Relaxed surfaces of YCa4Sb3 (P-31m)

Miller indices refer to the conventional cell with roughly a = 9.0 Å, c = 6.8 Å. A slab's termination, or an adsorbate's site, needn't be the most stable one. Unless it was free, the lattice is the bulk crystal's, which may come from another functional.

A (0001) slab (16 Ca, 12 Sb and 4 Y atoms, net moment 2 μB), relaxed in r2SCAN with the first 16 atoms held:
32
Lattice="8.9808 0 0 -4.4904 7.7776 0 0 0 27.4699" pbc="T T F"
Y 4.49 2.593 11.126
Y 0 5.185 11.126
Sb 3.556 0 12.817
Sb -1.778 3.079 12.817
Sb 2.713 4.698 12.817
Ca 6.808 0 12.868
Ca 1.086 1.882 12.868
Ca -3.404 5.896 12.868
Ca 4.49 2.593 14.601
Ca 0 5.185 14.601
Ca 2.173 0 16.334
Ca -1.086 1.882 16.334
Ca 3.404 5.896 16.334
Sb 5.425 0 16.386
Sb 1.778 3.079 16.386
Sb -2.713 4.698 16.386
Ca 4.49 2.593 7.612
Ca 0 5.185 7.612
Sb 5.382 0 9.195
Sb 1.799 3.116 9.195
Sb -2.691 4.661 9.195
Ca 2.207 0 9.728
Ca -1.103 1.911 9.728
Ca 3.387 5.866 9.728
Y 4.49 2.593 18.244
Y 0 5.185 18.244
Ca 6.681 0 19.65
Ca 1.15 1.991 19.65
Ca -3.341 5.786 19.65
Sb 3.474 0 19.654
Sb -1.737 3.009 19.654
Sb 2.753 4.769 19.654

A (0001) slab (16 Ca, 12 Sb and 4 Y atoms, net moment 1 μB), relaxed in r2SCAN:
32
Lattice="8.9808 0 0 -4.4904 7.7776 0 0 0 29.2029" pbc="T T F"
Ca 0 5.185 7.821
Sb 1.715 3.118 9.352
Sb -2.648 4.734 9.352
Sb 0.933 7.704 9.352
Ca 2.224 0.036 9.712
Ca 7.838 1.908 9.712
Ca 3.41 5.834 9.712
Y 4.49 2.593 10.954
Y 0 5.185 11.21
Sb 3.535 0.03 12.811
Sb 7.188 3.046 12.811
Sb 2.749 4.701 12.811
Ca 1.101 1.929 12.9
Ca -3.37 5.859 12.9
Ca 2.269 7.767 12.9
Ca 4.49 2.593 14.548
Ca 0 5.185 14.654
Ca 2.219 0.01 16.307
Ca 7.863 1.917 16.307
Ca 3.389 5.851 16.307
Sb 1.743 3.076 16.387
Sb -2.698 4.73 16.387
Sb 0.955 7.749 16.387
Y 4.49 2.593 17.995
Y 0 5.185 18.252
Ca 1.08 1.944 19.494
Ca -3.347 5.87 19.494
Ca 2.267 7.741 19.494
Sb 3.558 0.075 19.848
Sb 7.137 3.044 19.848
Sb 2.776 4.659 19.848
Ca 4.49 2.593 21.381

A (10-10) slab (32 Ca, 24 Sb and 8 Y atoms), relaxed in r2SCAN with the first 24 atoms held:
64
Lattice="8.9808 0 0 0 13.9029 0 0 0 28.9737" pbc="T T F"
Sb 2.713 1.691 12.348
Sb 6.268 5.26 12.348
Sb 2.713 8.643 12.348
Sb 6.268 12.211 12.348
Y 0 0 12.835
Ca 0 3.476 12.835
Y 0 6.951 12.835
Ca 0 10.427 12.835
Ca 5.577 1.743 13.546
Ca 3.404 5.209 13.546
Ca 5.577 8.694 13.546
Ca 3.404 12.16 13.546
Ca 2.318 1.743 15.428
Sb 8.046 1.691 15.428
Ca 6.663 5.209 15.428
Sb 0.935 5.26 15.428
Sb 8.046 8.643 15.428
Ca 2.318 8.694 15.428
Sb 0.935 12.211 15.428
Ca 6.663 12.16 15.428
Ca 5.577 1.743 17.309
Ca 3.404 5.209 17.309
Ca 5.577 8.694 17.309
Ca 3.404 12.16 17.309
Ca 6.399 1.514 7.503
Ca 2.581 5.437 7.503
Ca 6.399 8.466 7.503
Ca 2.581 12.389 7.503
Sb 3.377 1.708 7.733
Sb 5.604 5.243 7.733
Sb 3.377 8.66 7.733
Sb 5.604 12.195 7.733
Ca 1.107 1.668 9.599
Ca 7.873 5.284 9.599
Ca 1.107 8.619 9.599
Ca 7.873 12.235 9.599
Y 4.49 0 10.195
Ca 4.49 3.476 10.176
Y 4.49 6.951 10.195
Ca 4.49 10.427 10.176
Sb 7.223 1.69 10.629
Sb 1.758 5.262 10.629
Sb 7.223 8.641 10.629
Sb 1.758 12.213 10.629
Y 0 0 18.069
Ca 0 3.476 18.072
Y 0 6.951 18.069
Ca 0 10.427 18.072
Sb 2.717 1.703 18.46
Sb 6.263 5.249 18.46
Sb 2.717 8.654 18.46
Sb 6.263 12.2 18.46
Y 4.49 0 20.44
Sb 7.245 1.677 20.407
Sb 1.735 5.274 20.407
Y 4.49 6.951 20.44
Sb 7.245 8.629 20.407
Sb 1.735 12.226 20.407
Ca 4.49 3.476 20.578
Ca 4.49 10.427 20.578
Ca 1.244 1.676 21.213
Ca 7.737 5.276 21.213
Ca 1.244 8.627 21.213
Ca 7.737 12.227 21.213

A (10-11) slab (32 Ca, 24 Sb and 8 Y atoms), relaxed in r2SCAN:
64
Lattice="8.9808 0 0 0 20.8628 0 0 0 25.7569" pbc="T T F"
Ca 3.276 8.126 7.986
Ca 7.767 18.558 7.986
Sb 6.059 6.857 8.436
Sb 1.568 17.288 8.436
Ca 4.294 4.083 8.525
Ca 8.784 14.515 8.525
Sb 3.596 0.971 8.972
Sb 8.087 11.403 8.972
Ca 6.688 1.28 9.153
Y 8.733 8.402 9.231
Ca 2.197 11.712 9.153
Y 4.243 18.833 9.231
Sb 1.799 5.817 9.571
Sb 6.289 16.249 9.571
Ca 7.844 4.938 10.245
Ca 5.587 10.222 10.248
Ca 3.354 15.369 10.245
Ca 1.096 20.654 10.248
Sb 2.754 9.285 11.035
Sb 7.244 19.717 11.035
Y 4.502 6.54 11.145
Y 0.012 16.972 11.145
Ca 2.193 3.409 11.488
Ca 6.684 13.84 11.488
Sb 5.424 3.498 11.602
Sb 0.934 13.93 11.602
Ca 4.483 0.319 11.997
Ca 8.974 10.751 11.997
Sb 7.222 8.017 12.079
Sb 2.731 18.448 12.079
Ca 1.135 7.162 12.791
Ca 5.626 17.593 12.791
Ca 7.846 2.103 12.966
Ca 3.355 12.534 12.966
Sb 1.759 1.248 13.678
Sb 6.25 11.68 13.678
Ca 4.498 8.945 13.76
Ca 0.007 19.377 13.76
Sb 3.557 5.766 14.155
Sb 8.047 16.198 14.155
Ca 6.788 5.856 14.268
Ca 2.297 16.288 14.268
Y 4.479 2.725 14.612
Y 8.969 13.156 14.612
Sb 1.736 10.411 14.722
Sb 6.227 20.842 14.722
Ca 1.137 4.327 15.512
Ca 7.885 9.474 15.508
Ca 5.627 14.759 15.512
Ca 3.394 19.905 15.508
Sb 7.182 3.447 16.186
Sb 2.692 13.879 16.186
Y 0.248 0.863 16.526
Y 4.738 11.294 16.526
Ca 2.293 7.985 16.604
Ca 6.784 18.416 16.604
Sb 5.385 8.294 16.785
Sb 0.894 18.725 16.785
Ca 4.687 5.182 17.232
Ca 0.197 15.613 17.232
Sb 2.922 2.408 17.321
Sb 7.413 12.839 17.321
Ca 5.705 1.139 17.771
Ca 1.214 11.57 17.771

A (2-1-11) slab (48 Ca, 36 Sb and 12 Y atoms, net moment 2 μB), relaxed in r2SCAN:
96
Lattice="15.5553 0 0 0 16.5513 0 0 0 26.6819" pbc="T T F"
Ca 6.014 3.996 7.728
Ca 1.769 12.275 7.72
Y 2.823 2.75 8.023
Ca 9.945 3.922 8.009
Y 4.961 11.032 8.031
Ca 13.391 12.201 8.001
Ca 15.461 5.057 8.846
Ca 7.869 13.345 8.846
Sb 3.202 5.533 8.888
Sb 4.576 13.817 8.887
Sb 0.114 1.81 9.026
Sb 7.668 10.093 9.043
Sb 12.317 5.538 9.061
Sb 11.019 13.819 9.059
Ca 10.237 7.984 9.476
Ca 13.099 16.261 9.467
Ca 5.351 7.809 9.555
Ca 2.425 16.088 9.559
Sb 7.826 5.652 9.703
Sb 15.51 13.926 9.698
Sb 4.778 1.85 10.099
Sb 3.004 10.126 10.099
Sb 10.73 1.874 10.207
Sb 12.608 10.152 10.197
Ca 7.767 2.149 10.661
Ca 0.014 10.429 10.654
Ca 13.555 2.927 11.217
Ca 9.791 11.224 11.198
Ca 13.549 7.095 11.347
Y 5.117 4.809 11.371
Ca 2.011 6.967 11.376
Y 2.664 13.08 11.365
Ca 5.763 15.238 11.386
Ca 9.79 15.367 11.355
Ca 1.867 2.687 11.528
Y 10.397 4.927 11.49
Ca 5.915 10.934 11.548
Y 12.945 13.203 11.482
Ca 7.776 7.295 12.649
Ca 0.002 15.558 12.645
Sb 4.76 7.772 12.846
Sb 10.771 7.803 12.853
Sb 3.011 16.046 12.851
Sb 12.571 16.077 12.861
Sb 7.763 3.999 13.249
Sb 0.015 12.273 13.246
Ca 5.186 1.955 13.341
Ca 10.411 1.955 13.345
Ca 2.592 10.227 13.341
Ca 12.922 10.228 13.337
Sb 0.015 8.183 13.433
Sb 7.762 16.461 13.435
Sb 3.018 4.411 13.836
Sb 12.562 4.379 13.829
Sb 4.767 12.688 13.831
Sb 10.762 12.657 13.821
Ca 0.001 4.887 14.033
Ca 7.776 13.176 14.037
Ca 1.863 1.248 15.133
Y 12.936 7.255 15.192
Ca 5.911 9.496 15.154
Y 10.388 15.531 15.2
Ca 9.784 5.088 15.335
Ca 5.766 5.215 15.306
Y 2.661 7.374 15.311
Ca 13.543 13.367 15.327
Ca 2.014 13.496 15.296
Y 5.114 15.654 15.317
Ca 13.542 0.959 15.484
Ca 9.777 9.255 15.465
Ca 7.763 1.754 16.028
Ca 0.01 10.034 16.021
Sb 10.724 2.031 16.485
Sb 12.603 10.309 16.475
Sb 4.774 2.057 16.583
Sb 2.999 10.333 16.582
Sb 15.507 6.531 16.979
Sb 7.822 14.808 16.984
Ca 2.427 4.374 17.127
Ca 5.352 12.646 17.123
Ca 13.096 4.198 17.206
Ca 10.234 12.473 17.215
Sb 0.11 2.089 17.638
Sb 11.016 6.644 17.621
Sb 12.314 14.915 17.623
Sb 7.664 10.373 17.656
Sb 4.576 6.649 17.794
Ca 7.872 7.126 17.836
Sb 3.202 14.917 17.795
Ca 15.464 15.389 17.836
Y 2.817 1.15 18.651
Ca 13.388 8.261 18.673
Y 4.955 9.432 18.659
Ca 9.942 16.533 18.681
Ca 1.764 8.186 18.954
Ca 6.008 16.459 18.961
